Relaxed surfaces of NaH2PO4 (P21/c)

Miller indices refer to the conventional cell with roughly a = 6.8 Å, b = 13.5 Å, c = 7.3 Å, beta = 92.9°. A slab's termination, or an adsorbate's site, needn't be the most stable one. Unless it was free, the lattice is the bulk crystal's, which may come from another functional.

A (001) slab (32 H, 16 Na, 64 O and 16 P atoms), relaxed in r2SCAN:
128
Lattice="6.8102 0 0 0 13.4067 0 0 0 31.3147" pbc="T T F"
H 3.276 1.15 7.211
O 2.943 0.73 8.01
O 1.982 3.06 8.411
Na 2.225 5.233 8.786
O 6.493 5.489 9.025
P 2.425 1.808 9.075
H 0.181 6.387 9.105
O 1.276 7.379 9.161
O 4.266 4.725 9.936
O 0.663 9.776 9.857
O 1.486 1.04 9.967
O 3.733 2.124 9.978
H 3.914 3.106 9.978
P 1.45 8.436 10.222
Na 1.236 12.152 10.184
Na 5.987 1.345 10.284
P 5.71 5.035 10.302
O 5.719 12.492 10.284
H 6.643 9.881 10.4
H 3.248 10.266 10.377
O 3.472 11.271 10.359
O 2.875 8.831 10.492
O 6.331 3.656 10.757
H 3.424 5.472 11.079
P 4.83 11.608 11.091
H 0.39 3.714 11.277
O 5.848 6.061 11.406
H 0.167 7.14 11.45
O 5.463 10.283 11.532
O 0.734 7.964 11.556
O 2.848 5.954 11.741
Na 4.463 8.028 11.885
Na 2.42 1.439 12.089
O 1.734 3.707 12.11
O 4.394 12.441 12.379
O 6.419 1.31 12.647
H 6.608 10.363 12.644
O 1.125 12.722 12.625
H 0.103 0.418 12.698
P 2.259 4.936 12.807
H 3.71 11.977 12.929
O 0.591 10.319 13.271
O 4.164 2.027 13.542
H 3.743 3.548 13.658
O 3.533 4.531 13.692
O 1.333 5.71 13.697
P 1.251 11.677 13.713
Na 5.818 5.388 13.823
P 5.603 1.725 13.927
Na 0.97 8.016 13.92
O 5.458 7.671 14.031
O 3.264 8.847 13.995
H 3.044 9.836 14.015
O 2.686 11.325 14.06
O 6.203 3.094 14.412
H 3.257 1.253 14.669
H 0.269 3.037 14.934
P 4.53 8.468 14.897
O 5.735 0.672 15.005
O 0.503 12.125 15.02
H 6.767 12.981 14.956
O 2.684 0.768 15.324
Na 4.345 12.039 15.513
O 5.05 9.722 15.554
O 1.579 3.018 15.761
Na 2.283 5.336 15.802
O 3.944 7.471 15.991
O 6.125 5.422 16.295
O 0.894 7.376 16.31
P 2.098 1.764 16.417
H 6.672 6.278 16.359
H 6.359 9.74 16.38
H 3.371 7.957 16.646
O 0.425 9.797 16.902
O 1.17 0.967 17.284
O 3.364 2.144 17.32
H 3.584 3.133 17.3
O 3.942 4.621 17.255
Na 5.658 1.313 17.395
P 1.025 8.428 17.388
Na 0.81 12.091 17.491
P 5.378 4.974 17.602
O 3.095 11.234 17.622
O 5.295 12.414 17.618
H 2.885 10.251 17.657
O 2.464 8.73 17.773
O 6.037 3.615 18.044
H 2.918 5.273 18.386
P 4.369 11.64 18.508
H 6.525 7.121 18.617
H 0.02 3.66 18.671
O 5.503 6.019 18.689
O 0.209 8.014 18.668
O 2.234 5.737 18.935
Na 4.208 8.143 19.226
O 4.894 10.411 19.205
Na 2.166 1.325 19.429
O 3.78 12.658 19.573
O 5.894 1.261 19.758
O 1.165 3.579 19.783
H 6.462 0.437 19.865
O 0.78 12.764 19.909
H 6.238 10.417 20.037
P 1.798 4.904 20.224
H 3.204 12.176 20.236
O 0.298 10.359 20.558
O 3.753 2.128 20.823
H 6.795 3.178 20.915
H 3.38 3.562 20.938
O 3.156 4.568 20.956
O 0.909 5.789 21.031
Na 0.641 8.048 21.031
P 0.918 11.738 21.013
P 5.178 1.733 21.093
Na 5.392 5.449 21.131
O 5.143 7.743 21.347
O 2.895 8.827 21.337
H 2.714 9.809 21.336
O 2.363 11.428 21.379
O 5.965 3.073 21.457
O 5.352 0.676 22.154
P 4.203 8.512 22.24
H 6.448 13.09 22.209
O 0.135 12.193 22.29
Na 4.403 11.936 22.529
O 4.646 9.764 22.904
O 3.685 7.433 23.305
H 3.352 7.853 24.104

A (010) slab (16 H, 8 Na, 32 O and 8 P atoms), relaxed in r2SCAN:
64
Lattice="6.8102 0 0 -0.3641 7.2816 0 0 0 27.3783" pbc="T T F"
H 6.528 3.214 7.02
H 3.416 5.131 7.644
O 2.442 5.314 7.556
O 5.083 4.978 7.845
O 6.392 2.822 7.891
O 0.919 7.242 8.064
Na 5.501 7.212 8.361
Na 2.094 2.086 8.611
P 5.356 3.786 8.716
P 1.906 6.296 8.679
O 4.17 2.956 9.121
O 3.207 7.142 9.084
H 0.177 4.726 9.927
O 1.445 5.52 9.897
O 6.139 4.141 10.026
H 3.386 7.143 10.071
O 6.239 0.577 10.585
H 3.673 3.26 10.574
H 0.318 1.07 10.701
O 1.589 1.868 10.797
O 3.407 3.437 11.537
O 3.788 7.069 11.619
P 5.6 0.106 11.944
P 2.147 2.572 12.008
Na 2.133 5.569 12.23
Na 5.714 3.594 12.334
O 5.998 6.075 12.362
H 3.3 0.848 12.515
O 1.24 3.48 12.78
O 5.766 1.175 13.003
O 2.741 1.504 13.022
H -0.3 6.14 13.242
H 6.746 1.141 14.136
O 3.705 5.777 14.356
O 0.68 6.107 14.376
O 5.206 3.801 14.598
H 3.146 6.433 14.863
O 0.448 1.207 15.016
Na 0.732 3.688 15.044
Na 4.314 1.713 15.148
P 4.299 4.71 15.371
P 0.846 7.176 15.434
O 2.658 0.213 15.759
O 3.039 3.844 15.842
O 4.857 5.413 16.581
H 6.128 6.212 16.677
H 2.773 4.022 16.804
O 0.207 6.705 16.793
H 3.06 0.138 17.308
O 0.307 3.141 17.352
O 5.001 1.762 17.482
H 6.269 2.555 17.451
O 3.239 0.14 18.294
O 2.276 4.326 18.258
P 4.54 0.986 18.699
P 1.09 3.496 18.663
Na 4.352 5.196 18.767
Na 0.945 0.07 19.017
O 5.527 0.04 19.314
O 1.363 2.303 19.533
O 0.055 4.46 19.488
H 3.03 2.151 19.735
O 4.004 1.967 19.823
H -0.082 4.068 20.358

A (10-1) slab (48 H, 24 Na, 96 O and 24 P atoms), relaxed in r2SCAN:
192
Lattice="9.7249 0 0 0 13.4067 0 0 0 33.8786" pbc="T T F"
H 6.154 0.704 7.436
O 6.012 0.362 8.323
H 0.536 0.623 8.475
O 1.244 1.072 8.949
O 7.525 2.259 9.057
O 5 2.368 9.347
P 6.316 1.467 9.438
H 8.726 2.697 9.719
H 4.982 3.084 10.017
Na 3.078 8.016 10.046
O 9.66 2.918 10.13
O 6.59 7.217 10.313
P 0.742 1.584 10.376
Na 0.307 5.291 10.431
H 5.02 6.195 10.488
O 0.898 7.505 10.504
O 4.075 5.94 10.57
O 4.904 9.055 10.602
O 6.299 0.735 10.754
H 7.245 6.532 10.767
O 7.249 9.641 10.982
O 9.634 0.544 11.05
O 2.011 1.996 11.118
P 6.182 8.51 11.116
H 2.179 3.503 11.305
O 8.034 5.481 11.346
H 8.236 9.522 11.288
O 2.266 4.515 11.442
Na 6.298 11.872 11.357
Na 4.201 1.343 11.668
O 4.647 3.74 11.692
P 0.761 8.362 11.728
O 9.63 9.606 11.667
P 3.748 4.95 11.796
O 2.23 8.81 12.144
H 6.129 3.614 12.331
Na 0.344 11.992 12.283
H 2.318 9.822 12.371
Na 7.821 1.237 12.495
H 1.77 1.247 12.564
O 6.12 8.058 12.615
O 7.062 3.54 12.671
O 2.438 11.214 12.73
P 7.775 4.965 12.751
O 4.559 12.642 12.802
H 6.438 7.072 12.891
O 0.267 7.411 12.902
O 7.815 12.383 13.031
O 3.725 5.714 13.086
O 1.711 0.797 13.449
O 9.048 4.658 13.549
O 6.85 5.92 13.515
P 3.681 11.605 13.481
H 5.272 0.343 13.601
H 0.155 7.932 13.749
Na 3.875 8.012 13.738
O 4.501 10.273 13.685
O 5.636 1.252 13.871
H 9.273 3.148 13.92
Na 1.521 5.359 13.959
H 5.454 10.366 14.014
O 9.418 2.163 14.115
P 7.819 11.631 14.329
O 6.97 10.394 14.438
O 2.003 3.084 14.509
P 1.188 1.812 14.553
O 9.338 11.256 14.652
H 9.477 10.265 14.803
H 3.471 3.065 14.856
Na 7.454 8.09 14.891
O 3.298 12.102 14.928
H 8.828 5.433 14.959
O 4.473 3.12 15.084
Na 5.152 5.374 15.07
O 9.687 8.768 15.117
H 3.678 12.997 15.219
P 5.212 1.754 15.311
O 2.079 7.391 15.356
O 7.424 12.666 15.475
O 5.243 7.635 15.614
O 1.119 1.035 15.834
O 8.767 5.93 15.828
O 4.3 0.742 15.966
P 1.178 8.442 15.97
O 6.445 2.076 16.134
H 2.719 6.289 16.139
O 1.94 9.8 16.146
Na 1.248 12.107 16.22
H 7.335 12.179 16.341
Na 8.65 1.403 16.512
H 6.68 3.591 16.493
O 3.115 5.412 16.478
H 2.91 9.738 16.465
O 6.808 4.576 16.665
P 5.215 8.449 16.873
O 4.389 9.71 16.901
O 9.153 3.697 16.977
P 8.327 4.957 17.005
O 6.734 8.831 17.214
H 0.908 3.668 17.414
O 0.702 7.995 17.401
H 6.862 9.815 17.386
Na 4.892 12.003 17.367
H 6.207 1.227 17.538
Na 2.569 1.299 17.658
O 1.877 3.606 17.733
H 1.099 7.118 17.74
O 7.097 11.331 17.745
P 2.64 4.965 17.909
O 9.242 12.664 17.912
O 2.698 12.371 18.045
O 4.775 7.476 18.05
O 8.299 5.772 18.265
O 6.118 0.741 18.403
O 1.738 6.016 18.523
P 8.33 11.653 18.568
H 0.139 0.41 18.659
O 3.855 4.639 18.762
Na 8.39 8.033 18.809
O 9.069 10.287 18.794
H 4.714 7.974 18.92
O 0.519 1.305 18.951
Na 6.089 5.317 18.987
H 0.347 10.341 19.023
H 4.065 3.142 19.076
O 4.204 2.15 19.227
P 2.629 11.594 19.326
O 6.572 3.013 19.441
O 1.814 10.323 19.37
P 5.724 1.776 19.549
O 4.124 11.243 19.764
H 8.088 3.04 19.865
Na 2.296 8.048 19.919
H 4.269 10.258 19.958
O 7.907 12.155 20.007
Na 9.667 5.395 20.141
H 3.662 5.475 20.13
O 9.042 3.133 20.194
O 4.495 8.749 20.33
H 8.27 13.064 20.277
P 0.136 1.801 20.398
O 6.692 7.486 20.363
O 2.106 12.61 20.429
O 5.727 1.024 20.848
O 0.092 7.693 20.793
O 3.55 5.996 20.976
H 7.104 6.335 20.988
O 8.983 0.765 21.077
O 1.379 2.193 21.148
P 5.767 8.442 21.128
O 6.48 9.867 21.207
O 7.422 5.349 21.264
H 2.047 12.16 21.315
Na 5.721 12.17 21.384
H 1.499 3.585 21.507
H 7.414 9.793 21.548
Na 3.473 1.415 21.596
O 1.588 4.597 21.735
P 0.069 8.457 22.082
O 3.912 3.801 22.211
P 3.056 5.045 22.15
O 8.895 9.666 22.186
Na 9.342 12.064 22.21
O 1.551 8.892 22.437
Na 7.244 1.535 22.522
O 5.508 7.926 22.532
H 5.306 3.884 22.591
H 1.638 9.904 22.574
P 7.36 4.897 22.763
O 1.806 11.41 22.761
O 3.908 12.862 22.828
O 6.293 3.765 22.896
H 6.297 6.875 23.112
O 7.243 12.672 23.124
O 8.638 4.352 23.277
O 9.468 7.467 23.309
O 2.919 5.902 23.375
H 8.522 7.212 23.39
Na 3.511 8.116 23.447
P 3.076 11.822 23.503
O 6.952 6.189 23.566
O 3.883 10.489 23.749
Na 0.74 5.39 23.833
H 8.56 10.323 23.861
H 4.816 10.71 24.159
P 7.226 11.94 24.441
O 8.542 11.038 24.531
O 6.017 11.147 24.822
O 2.573 12.335 24.93
H 3.281 12.784 25.403
O 7.531 13.045 25.556
H 7.388 12.703 26.443
